Relaxed structures from a DFT study of H2 adsorbed on bare Cu2O(111)

They can include metastable forms and reference structures, such as a clean host or a free molecule. Learned potentials proposed many of the starting structures, and made any amorphous part.

A slab (Cu64H2O32), relaxed in r2SCAN+rVV10 with the first 48 atoms held:
98
Lattice="11.9648 0 0 -5.9824 10.3618 0 0 0 26" pbc="T T F"
O 3.5 1.739 5
O 9.482 1.739 5
O 0.509 6.92 5
O 6.491 6.92 5
Cu -1.04 2.603 5.627
Cu 4.942 2.603 5.627
Cu -4.031 7.784 5.627
Cu 1.951 7.784 5.627
Cu 3.378 0.077 5.687
Cu 9.361 0.077 5.687
Cu 2.124 2.662 5.716
Cu 8.107 2.662 5.716
Cu 0.387 5.258 5.687
Cu 6.369 5.258 5.687
Cu -0.867 7.843 5.716
Cu 5.116 7.843 5.716
O 0.505 3.472 6.111
O 6.487 3.472 6.111
O -2.486 8.653 6.111
O 3.496 8.653 6.111
Cu -2.011 4.684 6.224
Cu 3.971 4.684 6.224
Cu -5.002 9.865 6.224
Cu 0.98 9.865 6.224
O -0.15 0.395 7.472
O 5.833 0.395 7.472
O -3.141 5.576 7.472
O 2.841 5.576 7.472
Cu 0.05 3.676 7.914
Cu 6.032 3.676 7.914
Cu -2.941 8.857 7.914
Cu 3.041 8.857 7.914
Cu 1.334 1.229 8.211
Cu 4.325 1.218 8.158
Cu 7.316 1.229 8.211
Cu 10.307 1.218 8.158
Cu -1.658 6.41 8.211
Cu 1.334 6.399 8.158
Cu 4.325 6.41 8.211
Cu 7.316 6.399 8.158
Cu 2.772 3.872 8.253
Cu 8.754 3.872 8.253
Cu -0.219 9.053 8.253
Cu 5.763 9.053 8.253
O 2.842 2.11 8.836
O 8.824 2.11 8.836
O -0.149 7.291 8.836
O 5.833 7.291 8.836
O -0.244 3.719 9.744
O 5.739 3.815 9.74
O -3.258 9.002 9.737
O 2.734 8.975 9.733
Cu -1.725 4.689 10.286
Cu 1.272 4.662 10.269
Cu 1.248 9.935 10.292
Cu 5.744 2.093 10.434
Cu 4.256 4.68 10.441
Cu 7.233 4.718 10.379
Cu -3.198 7.28 10.429
Cu 2.753 7.253 10.425
Cu -1.761 9.896 10.362
Cu -0.247 2.001 10.45
Cu -4.753 9.835 10.461
Cu 4.242 9.77 10.466
Cu 8.709 1.839 10.668
Cu 2.776 1.951 10.663
Cu -0.248 6.956 10.661
Cu 5.803 7.199 10.663
O -3.201 5.544 11.046
O 5.716 0.363 11.072
O 2.732 5.522 11.07
O 11.686 0.295 11.192
Cu -0.039 9.282 12.288
Cu 8.973 4.213 12.371
O 8.54 1.396 12.481
O 2.768 1.769 12.508
O -0.351 6.376 12.45
O 5.827 7.146 12.502
Cu 2.189 4.516 12.582
Cu 5.839 5.314 12.742
Cu 7.165 2.592 12.789
Cu 4.254 2.838 12.767
Cu 4.131 7.798 12.801
Cu -4.528 7.972 12.815
Cu -3.151 10.32 12.84
Cu -1.683 7.585 12.863
Cu 2.435 9.949 12.856
Cu 10.084 2.221 13.038
Cu -0.373 4.612 12.993
Cu 1.145 7.332 12.953
Cu -5.868 10.177 12.964
Cu 1.147 2.413 13.055
O 5.784 3.615 13.326
O 2.551 8.278 13.531
O -2.993 8.644 13.482
O -0.413 2.967 13.76
H 6.24 9.833 14.547
H 5.547 10.27 14.504

A slab (Cu64H2O32), relaxed in r2SCAN+rVV10 with the first 48 atoms held:
98
Lattice="11.9648 0 0 -5.9824 10.3618 0 0 0 26" pbc="T T F"
O 3.5 1.739 5
O 9.482 1.739 5
O 0.509 6.92 5
O 6.491 6.92 5
Cu -1.04 2.603 5.627
Cu 4.942 2.603 5.627
Cu -4.031 7.784 5.627
Cu 1.951 7.784 5.627
Cu 3.378 0.077 5.687
Cu 9.361 0.077 5.687
Cu 2.124 2.662 5.716
Cu 8.107 2.662 5.716
Cu 0.387 5.258 5.687
Cu 6.369 5.258 5.687
Cu -0.867 7.843 5.716
Cu 5.116 7.843 5.716
O 0.505 3.472 6.111
O 6.487 3.472 6.111
O -2.486 8.653 6.111
O 3.496 8.653 6.111
Cu -2.011 4.684 6.224
Cu 3.971 4.684 6.224
Cu -5.002 9.865 6.224
Cu 0.98 9.865 6.224
O -0.15 0.395 7.472
O 5.833 0.395 7.472
O -3.141 5.576 7.472
O 2.841 5.576 7.472
Cu 0.05 3.676 7.914
Cu 6.032 3.676 7.914
Cu -2.941 8.857 7.914
Cu 3.041 8.857 7.914
Cu 1.334 1.229 8.211
Cu 4.325 1.218 8.158
Cu 7.316 1.229 8.211
Cu 10.307 1.218 8.158
Cu -1.658 6.41 8.211
Cu 1.334 6.399 8.158
Cu 4.325 6.41 8.211
Cu 7.316 6.399 8.158
Cu 2.772 3.872 8.253
Cu 8.754 3.872 8.253
Cu -0.219 9.053 8.253
Cu 5.763 9.053 8.253
O 2.842 2.11 8.836
O 8.824 2.11 8.836
O -0.149 7.291 8.836
O 5.833 7.291 8.836
O -0.246 3.718 9.744
O 5.738 3.817 9.74
O -3.255 8.998 9.738
O 2.737 8.978 9.734
Cu -1.725 4.691 10.285
Cu 1.269 4.662 10.269
Cu 1.251 9.937 10.294
Cu -0.247 2 10.449
Cu 5.745 2.095 10.434
Cu 4.255 4.684 10.439
Cu 7.233 4.715 10.383
Cu -3.197 7.276 10.43
Cu 2.752 7.256 10.426
Cu -1.759 9.895 10.361
Cu -4.75 9.831 10.46
Cu 4.245 9.771 10.469
Cu 8.713 1.845 10.668
Cu 2.784 1.945 10.664
Cu -0.24 6.953 10.661
Cu 5.802 7.2 10.663
O 5.718 0.364 11.071
O 2.729 5.525 11.068
O 8.763 5.542 11.05
O 11.692 0.294 11.193
Cu -0.045 9.286 12.291
Cu 8.992 4.215 12.377
O -0.332 6.372 12.449
O 8.547 1.411 12.482
O 2.784 1.745 12.507
O 5.822 7.146 12.501
Cu 2.22 4.484 12.565
Cu 5.831 5.316 12.743
Cu 7.168 2.603 12.789
Cu 4.261 2.824 12.772
Cu 4.131 7.811 12.801
Cu -4.529 7.963 12.817
Cu -3.139 10.297 12.845
Cu -1.671 7.572 12.866
Cu 2.439 9.964 12.857
Cu 10.099 2.221 13.037
Cu -0.354 4.604 12.987
Cu 1.154 7.343 12.95
Cu -5.867 10.177 12.965
Cu 1.165 2.394 13.055
O 5.782 3.617 13.329
O 2.554 8.295 13.534
O -2.988 8.62 13.486
O -0.392 2.961 13.756
H 6.238 9.817 14.545
H 5.559 10.274 14.509

A slab (Cu64H2O32), relaxed in r2SCAN+rVV10 with the first 48 atoms held:
98
Lattice="11.9648 0 0 -5.9824 10.3618 0 0 0 26" pbc="T T F"
O 3.5 1.739 5
O 9.482 1.739 5
O 0.509 6.92 5
O 6.491 6.92 5
Cu -1.04 2.603 5.627
Cu 4.942 2.603 5.627
Cu -4.031 7.784 5.627
Cu 1.951 7.784 5.627
Cu 3.378 0.077 5.687
Cu 9.361 0.077 5.687
Cu 2.124 2.662 5.716
Cu 8.107 2.662 5.716
Cu 0.387 5.258 5.687
Cu 6.369 5.258 5.687
Cu -0.867 7.843 5.716
Cu 5.116 7.843 5.716
O 0.505 3.472 6.111
O 6.487 3.472 6.111
O -2.486 8.653 6.111
O 3.496 8.653 6.111
Cu -2.011 4.684 6.224
Cu 3.971 4.684 6.224
Cu -5.002 9.865 6.224
Cu 0.98 9.865 6.224
O -0.15 0.395 7.472
O 5.833 0.395 7.472
O -3.141 5.576 7.472
O 2.841 5.576 7.472
Cu 0.05 3.676 7.914
Cu 6.032 3.676 7.914
Cu -2.941 8.857 7.914
Cu 3.041 8.857 7.914
Cu 1.334 1.229 8.211
Cu 4.325 1.218 8.158
Cu 7.316 1.229 8.211
Cu 10.307 1.218 8.158
Cu -1.658 6.41 8.211
Cu 1.334 6.399 8.158
Cu 4.325 6.41 8.211
Cu 7.316 6.399 8.158
Cu 2.772 3.872 8.253
Cu 8.754 3.872 8.253
Cu -0.219 9.053 8.253
Cu 5.763 9.053 8.253
O 2.842 2.11 8.836
O 8.824 2.11 8.836
O -0.149 7.291 8.836
O 5.833 7.291 8.836
O -0.263 3.751 9.738
O 5.723 3.757 9.738
O -3.234 8.943 9.738
O 2.754 8.941 9.74
Cu 1.254 4.691 10.277
Cu 7.241 4.698 10.274
Cu -4.73 9.898 10.29
Cu 1.259 9.895 10.293
Cu -0.247 2.025 10.432
Cu 5.738 2.03 10.426
Cu -1.742 4.638 10.398
Cu 4.24 4.643 10.393
Cu -3.209 7.216 10.425
Cu 2.778 7.213 10.426
Cu -1.73 9.811 10.384
Cu 4.255 9.808 10.395
Cu 2.724 1.813 10.662
Cu 8.7 1.822 10.662
Cu -0.142 6.999 10.665
Cu 5.835 7.001 10.666
O 5.726 0.307 11.098
O 11.708 0.305 11.114
O 2.756 5.488 11.093
O 8.742 5.492 11.095
Cu 2.45 4.096 12.356
Cu 8.408 4.115 12.368
Cu 0.073 9.28 12.362
Cu 6.08 9.275 12.367
O 2.628 1.3 12.461
O 8.6 1.329 12.463
O -0.091 6.49 12.466
O 5.878 6.491 12.466
Cu 1.112 2.217 12.938
Cu 7.08 2.231 12.947
Cu 4.115 2.301 12.892
Cu 10.098 2.327 12.874
Cu -0.112 4.689 12.872
Cu 5.85 4.692 12.877
Cu 1.425 7.407 12.946
Cu 7.404 7.391 12.948
Cu -1.588 7.479 12.887
Cu 4.385 7.491 12.877
Cu -3.329 9.861 12.873
Cu 2.626 9.884 12.854
O -0.36 3.041 13.557
O 5.606 3.047 13.57
O -3.086 8.213 13.56
O 2.895 8.243 13.554
H 4.354 10.219 15.189
H 10.73 0.482 15.299
